Relaxed structures: P6/mmm MgB2(10-11) on Fm-3m MgO(100)

5 cells of MgB2(10-11) on 8 of MgO(100), with [01-1-1] along [01-3]; the film is strained by +4.7% and −0.6% in the plane and −0.6% along its normal. The learned potential PET-MAD placed the film on the substrate, for up to three pairs of terminations. DFT then relaxed up to 6 Å on each side of the interface, with the rest of the substrate held and the rest of the film rigid, and the same atoms of each slab alone.

The interface (60 B, 102 Mg and 72 O atoms), relaxed in r2SCAN+rVV10:
234
Lattice="2.9591 5.9181 0 -8.8772 5.9181 0 0 0 43.2" pbc="T T F"
O -1.482 1.479 6.672
Mg -2.962 2.959 6.688
Mg -0.003 2.959 6.688
O -4.441 4.438 6.672
O -1.482 4.438 6.672
O 1.477 4.438 6.672
Mg -5.921 5.918 6.688
Mg -2.962 5.918 6.688
Mg -0.003 5.918 6.688
Mg 2.956 5.918 6.688
O -7.4 7.397 6.672
O -4.441 7.397 6.672
O -1.482 7.397 6.672
Mg -5.921 8.877 6.688
Mg -2.962 8.877 6.688
O -4.441 10.357 6.672
Mg -1.482 1.479 8.776
O -2.962 2.958 8.795
O -0.003 2.958 8.795
Mg -4.441 4.439 8.776
Mg -1.482 4.439 8.776
Mg 1.477 4.439 8.776
O -5.921 5.918 8.795
O -2.962 5.918 8.795
O -0.003 5.918 8.795
O 2.956 5.918 8.795
Mg -7.4 7.397 8.776
Mg -4.441 7.397 8.776
Mg -1.482 7.397 8.776
O -5.921 8.877 8.795
O -2.962 8.877 8.795
Mg -4.441 10.357 8.776
O -1.481 1.479 10.888
Mg -2.961 2.959 10.871
Mg -0.002 2.959 10.871
O -4.44 4.438 10.888
O -1.481 4.438 10.888
O 1.478 4.438 10.888
Mg -5.92 5.918 10.871
Mg -2.961 5.918 10.871
Mg -0.002 5.918 10.871
Mg 2.957 5.918 10.871
O -7.399 7.397 10.888
O -4.44 7.397 10.888
O -1.481 7.397 10.888
Mg -5.92 8.877 10.871
Mg -2.961 8.877 10.871
O -4.44 10.356 10.888
O 0 0 12.971
Mg -1.479 1.48 12.971
O -2.959 2.959 12.971
O 0 2.959 12.971
Mg -4.439 4.439 12.971
Mg -1.479 4.439 12.971
Mg 1.48 4.439 12.971
O -5.918 5.918 12.971
O -2.959 5.918 12.971
O 0 5.918 12.971
Mg -7.398 7.398 12.971
Mg -4.439 7.398 12.971
Mg -1.479 7.398 12.971
O -5.918 8.877 12.971
O -2.959 8.877 12.971
Mg -4.439 10.357 12.971
Mg 0 0 15.063
O -1.479 1.48 15.063
Mg -2.959 2.959 15.063
Mg 0 2.959 15.063
O -4.439 4.439 15.063
O -1.479 4.439 15.063
O 1.48 4.439 15.063
Mg -5.918 5.918 15.063
Mg -2.959 5.918 15.063
Mg 0 5.918 15.063
O -7.398 7.398 15.063
O -4.439 7.398 15.063
O -1.479 7.398 15.063
Mg -5.918 8.877 15.063
Mg -2.959 8.877 15.063
O -4.439 10.357 15.063
O 0 0 17.156
Mg -1.479 1.48 17.156
O -2.959 2.959 17.156
O 0 2.959 17.156
Mg -4.439 4.439 17.156
Mg -1.479 4.439 17.156
Mg 1.48 4.439 17.156
O -5.918 5.918 17.156
O -2.959 5.918 17.156
O 0 5.918 17.156
Mg -7.398 7.398 17.156
Mg -4.439 7.398 17.156
Mg -1.479 7.398 17.156
O -5.918 8.877 17.156
O -2.959 8.877 17.156
Mg -4.439 10.357 17.156
O -1.48 1.485 19.245
Mg -2.966 2.959 19.247
Mg 0.006 2.963 19.244
O -4.449 4.445 19.245
O -1.481 4.439 19.239
Mg -5.922 5.918 19.249
O -7.392 7.394 19.245
O 1.489 4.438 19.251
Mg -2.959 5.923 19.252
Mg 0.001 5.92 19.254
Mg 2.957 5.915 19.253
O -4.441 7.399 19.259
O -1.487 7.399 19.255
Mg -5.915 8.88 19.26
Mg -2.965 8.876 19.26
O -4.44 10.355 19.262
Mg -1.496 1.474 21.33
O -2.992 2.989 21.327
O 0.032 2.954 21.315
Mg -4.457 4.432 21.312
Mg -1.474 4.45 21.31
O 0.005 5.915 21.334
Mg -7.407 7.398 21.314
Mg 1.492 4.453 21.372
O -8.869 5.931 21.355
O -5.923 5.922 21.37
O -2.976 5.901 21.357
Mg -4.423 7.394 21.362
Mg -1.472 7.406 21.378
O -5.928 8.857 21.385
O -2.958 8.893 21.377
Mg -4.45 10.361 21.381
O -1.488 1.516 23.333
O -1.47 4.417 23.311
Mg -2.92 2.968 23.433
Mg -0.028 2.992 23.357
Mg -5.92 5.932 23.442
O -4.42 7.308 23.403
O -4.451 10.434 23.429
O 1.507 4.398 23.524
Mg -2.864 5.913 23.472
Mg 2.888 5.952 23.531
O -1.439 7.45 23.458
Mg -5.863 8.874 23.512
Mg -0.01 5.913 23.553
O -7.461 7.454 23.629
Mg -3.03 8.835 23.575
O -4.53 4.417 23.733
B -7.642 7.522 25.289
B -4.692 4.154 25.382
B -1.867 5.384 25.795
B 1.122 6.545 25.826
B -4.774 8.871 25.822
Mg 1.843 4.292 25.911
Mg -1.098 7.786 25.984
B -0.182 0.751 26.067
Mg -1.08 3.113 26.133
Mg -6.994 5.378 26.118
Mg -3.972 6.694 26.051
B -6.109 7.903 26.074
B -3.141 9.101 26.082
B -3.147 4.318 26.159
B -0.228 5.575 26.162
B 0.186 4.58 27.729
B -5.746 7 27.72
B -2.8 8.188 27.713
B -5.772 11.731 27.696
B -2.808 3.441 27.751
Mg 1.017 2.312 28.131
Mg -4.906 4.692 28.12
Mg -1.967 5.888 28.194
Mg 0.982 7.081 28.197
Mg -4.941 9.444 28.192
B -1.153 3.557 28.435
B 1.808 4.746 28.407
B -7.072 5.936 28.402
B -4.112 7.13 28.42
B -1.157 8.308 28.409
B -6.675 4.948 29.843
B -3.729 6.131 29.845
B -6.688 9.676 29.843
B -0.752 2.572 29.852
B -0.771 7.311 29.852
Mg 0.07 0.251 30.209
Mg -2.895 3.804 30.217
Mg 0.071 4.984 30.216
Mg -5.851 7.354 30.217
Mg -2.891 8.543 30.207
B -2.057 1.487 30.57
B 0.903 2.671 30.57
B -5.016 5.038 30.57
B -2.057 6.221 30.57
B -5.016 9.772 30.57
B -4.651 4.026 31.965
B -1.691 5.21 31.965
B 1.268 6.394 31.965
B -7.61 7.577 31.965
B -4.65 8.761 31.965
Mg -0.855 2.897 32.301
Mg -6.773 5.264 32.301
Mg -3.814 6.448 32.301
Mg -0.855 7.631 32.301
Mg -6.773 9.999 32.301
B -0.019 0.569 32.662
B -2.978 4.119 32.662
B -0.019 5.303 32.662
B -5.937 7.67 32.662
B -2.978 8.854 32.662
B -2.602 3.132 34.085
B 0.357 4.316 34.085
B -5.561 6.683 34.085
B -2.602 7.867 34.085
B -5.561 11.418 34.085
Mg -4.747 4.359 34.32
Mg -1.787 5.543 34.32
Mg 1.172 6.727 34.32
Mg -7.706 7.91 34.32
Mg -4.747 9.094 34.32
B -0.954 3.283 34.773
B 2.005 4.466 34.773
B -6.872 5.65 34.773
B -3.913 6.833 34.773
B -0.954 8.017 34.773
B -0.588 2.281 36.357
B -6.506 4.648 36.357
B -3.547 5.832 36.357
B -0.588 7.015 36.357
B -6.506 9.383 36.357
Mg -2.737 3.54 36.532
Mg 0.222 4.723 36.532
Mg -8.655 5.907 36.532
Mg -5.696 7.091 36.532
Mg -2.737 8.274 36.532
B -1.912 1.297 36.667
B 1.047 2.481 36.667
B -4.871 4.848 36.667
B -1.912 6.032 36.667
B -4.871 9.582 36.667

The strained slab of P6/mmm MgB2(10-11) alone (60 B and 30 Mg atoms), relaxed in r2SCAN+rVV10:
90
Lattice="2.9591 5.9181 0 -8.8772 5.9181 0 0 0 24" pbc="T T F"
B -4.772 4.108 6.505
B -1.813 5.292 6.505
B 1.146 6.475 6.505
B -7.731 7.659 6.505
B -4.772 8.842 6.505
Mg -0.994 3.069 6.711
Mg 1.965 4.252 6.711
Mg -6.912 5.436 6.711
Mg -3.953 6.62 6.711
Mg -0.994 7.803 6.711
B -0.194 0.782 6.815
B -3.153 4.333 6.816
B -0.194 5.517 6.816
B -6.112 7.884 6.816
B -3.153 9.068 6.816
B -2.788 3.382 8.459
B 0.171 4.566 8.459
B -5.747 6.933 8.459
B -2.788 8.117 8.459
B -5.747 11.668 8.459
Mg 1.005 2.309 8.914
Mg -4.913 4.676 8.914
Mg -1.954 5.86 8.914
Mg 1.005 7.043 8.914
Mg -4.913 9.411 8.914
B -1.146 3.533 9.125
B 1.813 4.716 9.126
B -7.065 5.9 9.126
B -4.106 7.083 9.126
B -1.147 8.267 9.125
B -0.763 2.547 10.58
B -6.681 4.914 10.58
B -3.722 6.098 10.58
B -0.763 7.282 10.58
B -6.681 9.649 10.58
Mg 0.071 0.228 10.953
Mg -2.888 3.779 10.953
Mg 0.071 4.962 10.953
Mg -5.847 7.329 10.953
Mg -2.888 8.513 10.953
B -2.058 1.463 11.304
B 0.902 2.646 11.304
B -5.017 5.014 11.304
B -2.057 6.197 11.304
B -5.017 9.748 11.304
B -4.651 4.002 12.699
B -1.692 5.186 12.699
B 1.267 6.369 12.699
B -7.611 7.553 12.699
B -4.651 8.736 12.699
Mg -0.856 2.873 13.035
Mg -6.774 5.24 13.035
Mg -3.815 6.423 13.035
Mg -0.856 7.607 13.035
Mg -6.774 9.974 13.035
B -0.02 0.544 13.397
B -2.979 4.095 13.397
B -0.02 5.279 13.397
B -5.938 7.646 13.397
B -2.979 8.83 13.397
B -2.603 3.108 14.819
B 0.356 4.291 14.819
B -5.562 6.659 14.819
B -2.603 7.842 14.819
B -5.562 11.393 14.819
Mg -4.747 4.335 15.054
Mg -1.788 5.519 15.054
Mg 1.171 6.702 15.054
Mg -7.707 7.886 15.054
Mg -4.747 9.069 15.054
B -0.955 3.258 15.507
B 2.004 4.442 15.507
B -6.873 5.625 15.507
B -3.914 6.809 15.507
B -0.955 7.993 15.507
B -0.589 2.257 17.092
B -6.507 4.624 17.092
B -3.548 5.808 17.092
B -0.589 6.991 17.092
B -6.507 9.358 17.092
Mg -2.738 3.515 17.266
Mg 0.221 4.699 17.266
Mg -8.656 5.883 17.266
Mg -5.697 7.066 17.266
Mg -2.738 8.25 17.266
B 1.046 2.456 17.401
B -4.872 4.824 17.401
B -1.913 6.007 17.401
B 1.046 7.191 17.401
B -4.872 9.558 17.401
